Relaxed structures from a DFT study of interstitial Mg in In4AsP3 (P-43m)

They can include metastable forms and reference structures, such as a clean host or a free molecule. Learned potentials proposed many of the starting structures, and made any amorphous part.

A periodic cell (As6In24MgP18, charge +2), relaxed in r2SCAN+rVV10:
49
Lattice="-5.9341 -5.9341 5.9341 -5.9341 5.9341 5.9341 -5.9341 0 -11.8683" pbc="T T T"
In -7.481 1.515 -7.443
As -5.907 0.063 -5.963
P -8.903 -2.964 -5.896
As -11.873 -0.01 -5.914
P -8.943 2.96 -5.943
In -10.536 -4.412 -4.415
In -7.437 -1.345 -4.43
In -10.391 1.512 -4.431
P -5.967 -2.96 -2.969
P -2.986 0 -2.961
P -11.871 3.015 -3
P -11.936 -2.916 -2.936
P -8.932 0.053 -2.936
P -5.932 2.966 -2.934
In -13.371 1.521 -1.617
In -10.327 -1.539 -1.539
In -4.4 -1.486 -1.464
In -7.433 1.513 -1.482
In -10.393 4.4 -1.474
In -7.462 -4.406 -1.349
As -11.858 0.005 0.002
As -5.945 -0.005 0.007
As -0.046 -0.009 -0.026
P -8.865 3.011 0.001
P -8.928 -2.913 0.068
In -10.365 -4.413 1.543
In -13.386 -1.619 1.506
In -1.553 -1.484 1.495
Mg -13.363 1.49 1.496
In -10.236 1.519 1.515
In -4.445 1.506 1.512
In -7.423 -1.475 1.554
In -7.429 4.445 1.553
P -5.953 -2.976 2.992
P -14.849 0.033 2.97
P -8.885 0.008 3.015
P -2.985 0.001 2.976
P -5.931 2.967 2.979
In -7.487 -4.411 4.438
In -10.368 -1.495 4.441
In -4.467 -1.484 4.407
In -7.416 1.52 4.45
P -8.931 -2.962 5.946
P -8.909 2.953 5.938
As -11.859 -0.009 5.967
In -7.489 -1.483 7.429
In -10.385 1.537 7.449
P -8.937 0.013 8.894
In -10.374 -1.493 10.359

A periodic cell (As6In24MgP18), relaxed in r2SCAN+rVV10:
49
Lattice="-5.9341 -5.9341 5.9341 -5.9341 5.9341 5.9341 -5.9341 0 -11.8683" pbc="T T T"
P -8.878 0 -8.855
In -10.33 -1.554 -7.395
In -7.512 1.598 -7.366
As -5.953 0.016 -5.961
P -8.902 -3.123 -5.93
As -11.848 0.014 -5.913
P -8.904 3.193 -5.937
In -7.468 -1.55 -4.475
In -10.292 1.595 -4.505
In -4.331 1.394 -4.434
In -13.455 -1.351 -4.341
In -10.617 -4.198 -4.175
P -11.697 3.213 -3.157
P -5.915 -2.926 -2.989
P -8.919 0.006 -3.015
P -2.867 -0.055 -2.94
P -12.039 -2.714 -2.772
P -14.904 0.065 -2.781
P -5.703 2.683 -2.742
In -13.125 1.741 -1.749
In -7.42 -4.405 -1.575
In -10.279 4.583 -1.594
In -4.389 -1.542 -1.523
In -7.463 1.402 -1.451
In -10.367 -1.39 -1.418
P -8.961 2.967 -0.095
P -8.912 -2.989 -0.027
As -5.933 -0.117 0.001
As -17.665 0.043 -0.036
Mg -14.838 -0.001 0.002
As -12.003 0.042 0.033
In -1.496 -1.394 1.416
In -7.477 4.38 1.415
In -7.479 -1.541 1.523
In -4.399 1.4 1.451
In -10.411 1.532 1.479
In -13.09 -1.758 1.776
P -6.159 2.682 2.733
P -14.762 0.063 2.781
P -8.999 -0.052 2.94
P -5.949 -2.926 2.983
In -4.718 4.183 4.151
In -7.53 1.397 4.43
In -7.388 -4.399 4.454
In -10.325 -1.552 4.515
As -11.867 0.014 5.934
P -8.841 -2.964 6.025
P -8.885 2.945 5.956
In -10.377 1.528 7.506

A periodic cell (As6In24MgP18, charge +1, atomic moments summing to 0.4 μB), relaxed in r2SCAN+rVV10:
49
Lattice="-5.9341 -5.9341 5.9341 -5.9341 5.9341 5.9341 -5.9341 0 -11.8683" pbc="T T T"
In -7.465 1.52 -7.444
As -5.907 0.044 -5.968
P -8.912 -2.952 -5.909
P -8.937 2.958 -5.945
In -10.516 -4.393 -4.416
In -7.446 -1.358 -4.422
In -10.393 1.516 -4.428
P -5.952 -2.954 -2.966
P -2.97 0.013 -2.951
P -11.886 2.992 -2.988
P -11.931 -2.908 -2.949
P -8.935 0.054 -2.93
P -5.927 2.961 -2.936
In -13.389 1.512 -1.6
In -10.329 -1.555 -1.53
In -4.415 -1.466 -1.468
In -7.446 1.531 -1.477
In -10.372 4.392 -1.503
In -7.451 -4.409 -1.366
As -11.85 -0.005 -0.003
As -5.959 0.009 0.009
As -0.028 -0.013 -0.019
P -8.88 3.013 0.017
P -8.914 -2.93 0.06
In -10.365 -4.426 1.533
In -13.392 -1.611 1.515
In -1.544 -1.485 1.502
Mg -13.36 1.508 1.491
In -10.249 1.522 1.528
In -4.452 1.492 1.515
In -7.427 -1.473 1.551
In -7.431 4.443 1.558
P -5.947 -2.959 2.983
P -8.899 -0.01 3.019
P -2.974 0.017 2.967
P -14.846 0.05 2.964
P -5.943 2.954 2.98
In -7.46 -4.412 4.439
In -4.459 -1.463 4.405
In -4.453 4.425 4.423
In -10.36 -1.514 4.455
In -7.447 1.519 4.452
As -5.952 0.006 5.946
P -8.916 2.979 5.942
P -8.924 -2.983 5.955
As -11.853 -0.018 5.968
In -7.491 -1.479 7.418
In -10.38 1.538 7.447
P -8.948 -0.003 8.893

A periodic cell (As12In48MgP36, charge +2), relaxed in r2SCAN+rVV10:
97
Lattice="5.9341 11.8683 5.9341 5.9341 5.9341 -11.8683 -5.9341 11.8683 -5.9341" pbc="T T T"
In 1.338 19.316 -16.291
In 4.427 13.348 -13.371
In 1.481 16.259 -13.355
In 4.431 25.276 -13.36
In 4.422 19.317 -13.207
P 2.96 8.906 -11.864
As 0.005 11.876 -11.877
As 5.946 11.861 -11.852
P -2.96 14.842 -11.873
P 2.989 14.838 -11.875
As 0.016 17.818 -11.879
As 5.919 23.727 -11.877
As 5.966 17.781 -11.833
P 2.939 20.803 -11.825
In 4.402 10.374 -10.369
In 1.513 13.377 -10.387
In 7.431 13.404 -10.364
In -1.505 16.309 -10.39
In 7.434 25.216 -10.36
In 4.423 16.293 -10.344
In 1.498 19.308 -10.335
In 7.452 19.322 -10.337
In 4.432 22.247 -10.332
P 2.961 5.941 -8.895
P 5.892 8.936 -8.869
P 2.961 11.886 -8.898
P 8.875 11.911 -8.871
P 5.935 14.844 -8.894
P 0.023 14.862 -8.936
P 2.972 17.805 -8.896
P 8.903 17.8 -8.897
P 0.006 20.778 -8.892
P 5.936 20.772 -8.896
P 2.97 23.75 -8.893
P 5.939 26.704 -8.92
In -1.496 13.373 -7.585
In 1.554 10.304 -7.494
In 4.404 7.437 -7.431
In 7.434 10.375 -7.432
In 4.447 13.374 -7.447
In 1.516 16.3 -7.447
In 7.442 16.305 -7.435
In 4.433 19.315 -7.439
In 10.339 19.322 -7.446
In 1.517 22.241 -7.439
In 7.44 22.232 -7.442
In 4.431 25.255 -7.442
P 3 14.859 -5.952
As 0.03 17.841 -5.961
As 11.834 17.777 -5.961
P 2.965 8.901 -5.911
As 0.015 11.855 -5.943
As 5.937 11.875 -5.926
P -2.955 14.826 -5.914
P 8.893 14.842 -5.926
As 5.939 17.811 -5.936
P 2.974 20.773 -5.94
In 4.438 22.231 -4.452
In 1.508 7.416 -4.429
In -1.5 10.212 -4.436
In 4.449 10.359 -4.43
Mg -1.482 13.35 -4.449
In 1.653 13.372 -4.431
In 7.445 13.38 -4.42
In 4.455 16.308 -4.424
In 10.338 16.295 -4.416
In -1.509 16.466 -4.424
In 1.522 19.336 -4.422
In 7.441 19.311 -4.429
P 2.986 5.929 -2.963
P -2.952 11.889 -2.981
P -0.02 14.826 -2.977
P 5.941 14.838 -2.965
P 2.964 17.795 -2.981
P 0 20.775 -2.968
P 5.919 20.765 -2.97
P 2.952 23.72 -2.997
P 0.023 8.868 -2.941
P 3.001 11.852 -2.942
In 1.477 4.454 -1.543
In 4.421 7.467 -1.515
In 1.515 10.361 -1.506
In 4.454 13.386 -1.496
In 1.543 16.324 -1.475
In 7.443 16.297 -1.509
In 4.432 19.285 -1.513
In 1.508 22.23 -1.515
P 2.969 8.907 0.004
As 5.939 11.863 0.003
P 2.971 14.823 0.002
As 5.934 17.792 0.002
P 2.943 20.735 -0.022
In 4.428 10.371 1.508
In 7.439 13.386 1.484
In 4.428 16.296 1.507
P 5.936 14.821 2.967
P 2.97 17.794 2.966

A periodic cell (As6In24MgP18, charge +2), relaxed in HSE06:
49
Lattice="-5.9341 -5.9341 5.9341 -5.9341 5.9341 5.9341 -5.9341 0 -11.8683" pbc="T T T"
In -7.486 1.514 -7.445
As -5.92 0.057 -5.958
P -8.899 -2.963 -5.9
As -11.878 -0.005 -5.914
P -8.936 2.965 -5.941
In -10.534 -4.407 -4.416
In -7.45 -1.342 -4.417
In -10.387 1.518 -4.433
P -5.968 -2.964 -2.97
P -2.981 0.002 -2.963
P -11.867 3.007 -2.993
P -11.933 -2.923 -2.937
P -8.933 0.06 -2.93
P -5.928 2.965 -2.934
In -13.379 1.519 -1.625
In -10.325 -1.544 -1.545
In -4.4 -1.477 -1.465
In -7.428 1.516 -1.476
In -10.394 4.405 -1.473
In -7.46 -4.407 -1.343
As -11.86 0.003 -0.005
As -5.942 -0.004 0.015
As -0.045 -0.006 -0.02
P -8.875 3.004 -0.002
P -8.932 -2.921 0.062
In -10.367 -4.418 1.542
In -13.382 -1.62 1.512
In -7.427 -1.483 1.548
In -1.546 -1.489 1.5
Mg -13.363 1.494 1.494
In -10.236 1.517 1.517
In -4.443 1.516 1.517
In -7.433 4.441 1.547
P -5.948 -2.974 2.987
P -14.844 0.039 2.967
P -8.884 0.005 3.008
P -2.983 0 2.972
P -5.938 2.971 2.981
In -7.479 -4.408 4.436
In -10.366 -1.492 4.443
In -4.472 -1.476 4.405
In -7.425 1.524 4.449
P -8.929 -2.963 5.943
P -8.912 2.959 5.94
As -11.859 -0.007 5.972
In -7.485 -1.49 7.427
In -10.376 1.533 7.454
P -8.933 0.002 8.893
In -10.377 -1.494 10.362

A periodic cell (As6In24MgP18, charge +1, net moment 1 μB), relaxed in HSE06:
49
Lattice="-5.9341 -5.9341 5.9341 -5.9341 5.9341 5.9341 -5.9341 0 -11.8683" pbc="T T T"
In -7.467 1.521 -7.443
As -5.912 0.038 -5.965
P -8.913 -2.947 -5.913
P -8.933 2.958 -5.94
In -10.507 -4.394 -4.416
In -7.451 -1.356 -4.417
In -10.393 1.52 -4.425
P -5.949 -2.951 -2.964
P -2.967 0.017 -2.956
P -11.89 2.988 -2.985
P -11.922 -2.92 -2.949
P -8.936 0.056 -2.932
P -5.93 2.958 -2.935
In -13.398 1.512 -1.608
In -10.326 -1.557 -1.536
In -4.406 -1.456 -1.465
In -7.449 1.532 -1.476
In -10.376 4.383 -1.499
In -7.449 -4.406 -1.366
As -11.858 -0.002 -0.007
As -5.955 0.014 0.017
As -0.027 -0.011 -0.014
P -8.886 3.004 0.02
P -8.917 -2.935 0.053
In -10.367 -4.424 1.531
In -13.387 -1.613 1.517
In -7.431 -1.48 1.545
In -1.544 -1.487 1.504
Mg -13.361 1.513 1.491
In -10.252 1.519 1.529
In -4.444 1.507 1.52
In -7.435 4.442 1.554
P -5.946 -2.958 2.979
P -14.84 0.046 2.967
P -8.896 -0.011 3.012
P -2.974 0.017 2.965
P -5.947 2.959 2.983
In -7.455 -4.411 4.436
In -10.36 -1.512 4.45
In -4.465 -1.456 4.397
In -4.452 4.423 4.426
In -7.452 1.522 4.451
P -8.919 -2.977 5.948
As -5.955 0.007 5.947
P -8.919 2.979 5.946
As -11.854 -0.015 5.968
In -7.484 -1.487 7.424
In -10.377 1.534 7.453
P -8.945 -0.012 8.892

A periodic cell (As6In24MgP18), relaxed in HSE06:
49
Lattice="-5.9341 -5.9341 5.9341 -5.9341 5.9341 5.9341 -5.9341 0 -11.8683" pbc="T T T"
P -8.879 0.002 -8.859
In -10.33 -1.546 -7.394
In -7.511 1.592 -7.365
As -5.95 0.013 -5.959
P -8.904 -3.117 -5.933
As -11.851 0.013 -5.912
P -8.905 3.183 -5.936
In -7.469 -1.547 -4.477
In -10.289 1.589 -4.503
In -4.332 1.399 -4.437
In -13.456 -1.352 -4.343
In -10.609 -4.201 -4.181
P -11.699 3.209 -3.157
P -5.919 -2.931 -2.992
P -8.915 0.004 -3.011
P -2.878 -0.054 -2.943
P -12.039 -2.717 -2.775
P -14.901 0.066 -2.785
P -5.706 2.692 -2.748
In -13.133 1.735 -1.744
In -7.423 -4.408 -1.571
In -10.28 4.58 -1.593
In -4.393 -1.543 -1.521
In -7.462 1.41 -1.451
In -10.369 -1.39 -1.42
P -8.961 2.97 -0.087
P -8.911 -2.984 -0.027
As -5.933 -0.107 0
As -17.663 0.041 -0.034
Mg -14.838 -0.005 0.002
As -12.004 0.04 0.031
In -1.494 -1.392 1.418
In -4.399 1.405 1.449
In -7.479 4.383 1.418
In -7.473 -1.541 1.522
In -10.409 1.526 1.478
In -13.099 -1.752 1.772
P -6.155 2.688 2.739
P -14.768 0.062 2.785
P -8.99 -0.052 2.94
P -5.944 -2.933 2.99
In -4.709 4.187 4.158
In -7.531 1.399 4.432
In -7.392 -4.409 4.454
In -10.322 -1.55 4.514
As -11.869 0.014 5.932
P -8.838 -2.964 6.018
P -8.886 2.948 5.958
In -10.375 1.525 7.501

A periodic cell (As6In24MgP18, charge +2), relaxed in DD-RSH-CAM:
49
Lattice="-5.9341 -5.9341 5.9341 -5.9341 5.9341 5.9341 -5.9341 0 -11.8683" pbc="T T T"
In -7.487 1.515 -7.445
As -5.917 0.058 -5.961
P -8.897 -2.965 -5.897
As -11.876 -0.007 -5.914
P -8.937 2.965 -5.942
In -10.536 -4.405 -4.414
In -7.45 -1.341 -4.417
In -10.387 1.519 -4.433
P -5.971 -2.966 -2.972
P -2.982 0.001 -2.963
P -11.866 3.01 -2.995
P -11.935 -2.92 -2.935
P -8.934 0.062 -2.929
P -5.928 2.965 -2.933
In -13.378 1.521 -1.627
In -10.325 -1.543 -1.544
In -4.402 -1.481 -1.469
In -7.428 1.517 -1.477
In -10.391 4.406 -1.477
In -7.462 -4.405 -1.342
As -11.86 0.005 -0.004
As -5.942 -0.006 0.013
As -0.045 -0.007 -0.021
P -8.873 3.007 -0.003
P -8.933 -2.918 0.065
In -10.367 -4.417 1.543
In -13.383 -1.621 1.512
In -1.548 -1.49 1.498
Mg -13.363 1.493 1.494
In -10.235 1.519 1.517
In -4.443 1.514 1.518
In -7.433 4.44 1.549
In -7.426 -1.483 1.55
P -5.948 -2.976 2.989
P -14.842 0.041 2.964
P -8.884 0.005 3.009
P -2.984 -0.002 2.973
P -5.936 2.97 2.981
In -7.482 -4.409 4.435
In -10.365 -1.492 4.442
In -4.468 -1.481 4.406
In -7.423 1.523 4.449
P -8.93 -2.964 5.943
P -8.912 2.957 5.938
As -11.859 -0.007 5.971
In -7.488 -1.49 7.427
In -10.376 1.533 7.454
P -8.934 0.003 8.893
In -10.377 -1.494 10.361

A periodic cell (As6In24MgP18, charge +1, net moment 1 μB), relaxed in DD-RSH-CAM:
49
Lattice="-5.9341 -5.9341 5.9341 -5.9341 5.9341 5.9341 -5.9341 0 -11.8683" pbc="T T T"
In -7.467 1.521 -7.442
As -5.909 0.035 -5.968
P -8.911 -2.949 -5.912
P -8.933 2.959 -5.942
In -10.508 -4.389 -4.412
In -7.453 -1.356 -4.415
In -10.391 1.523 -4.424
P -5.951 -2.952 -2.966
P -2.969 0.016 -2.957
P -11.891 2.992 -2.987
P -11.926 -2.916 -2.947
P -8.937 0.057 -2.93
P -5.929 2.958 -2.935
In -13.397 1.513 -1.61
In -10.326 -1.557 -1.535
In -4.406 -1.459 -1.468
In -7.451 1.535 -1.477
In -10.372 4.381 -1.504
In -7.452 -4.401 -1.366
As -11.859 -0.002 -0.005
As -5.956 0.012 0.013
As -0.025 -0.011 -0.013
P -8.884 3.008 0.02
P -8.918 -2.932 0.057
In -10.367 -4.423 1.532
In -13.389 -1.615 1.519
In -7.429 -1.48 1.547
In -1.546 -1.486 1.502
Mg -13.361 1.513 1.492
In -10.25 1.521 1.529
In -4.444 1.503 1.52
In -7.434 4.442 1.556
P -5.945 -2.96 2.981
P -14.84 0.048 2.966
P -8.897 -0.012 3.013
P -2.974 0.016 2.967
P -5.946 2.956 2.983
In -7.456 -4.412 4.436
In -10.359 -1.513 4.45
In -4.462 -1.459 4.398
In -4.451 4.423 4.424
In -7.451 1.52 4.451
P -8.92 -2.98 5.948
As -5.952 0.006 5.948
P -8.92 2.976 5.944
As -11.855 -0.015 5.966
In -7.487 -1.486 7.422
In -10.377 1.534 7.453
P -8.946 -0.012 8.892

A periodic cell (As6In24MgP18), relaxed in DD-RSH-CAM:
49
Lattice="-5.9341 -5.9341 5.9341 -5.9341 5.9341 5.9341 -5.9341 0 -11.8683" pbc="T T T"
P -8.877 0.001 -8.855
In -10.325 -1.55 -7.391
In -7.514 1.594 -7.363
As -5.954 0.013 -5.96
P -8.904 -3.129 -5.932
As -11.847 0.013 -5.912
P -8.905 3.192 -5.937
In -7.474 -1.55 -4.48
In -10.286 1.591 -4.505
In -4.328 1.395 -4.439
In -10.61 -4.2 -4.176
P -11.696 3.214 -3.159
P -5.92 -2.929 -2.994
P -8.916 0.003 -3.016
P -2.874 -0.055 -2.94
P -12.042 -2.711 -2.772
P -14.905 0.067 -2.776
P -5.704 2.685 -2.747
In -13.131 1.736 -1.748
In -7.424 -4.408 -1.574
In -10.277 4.588 -1.594
In -4.39 -1.546 -1.521
In -7.467 1.407 -1.45
In -10.368 -1.385 -1.418
P -8.966 2.972 -0.09
P -8.912 -2.986 -0.031
As -5.934 -0.11 0
As -17.655 0.042 -0.036
Mg -14.838 -0.006 0.002
As -12.012 0.04 0.032
In -1.495 -1.387 1.415
In -4.394 1.403 1.448
In -7.48 4.381 1.417
In -7.476 -1.544 1.523
In -10.41 1.528 1.476
In -13.098 -1.755 1.775
P -6.157 2.682 2.737
P -14.764 0.063 2.777
P -8.995 -0.052 2.938
P -5.943 -2.931 2.991
In -4.711 4.185 4.155
In -7.534 1.396 4.434
In -7.391 -4.407 4.455
In -10.321 -1.552 4.515
As -11.869 0.015 5.933
P -8.834 -2.962 6.021
P -8.884 2.946 5.961
In -7.525 -1.344 7.527
In -10.374 1.524 7.504
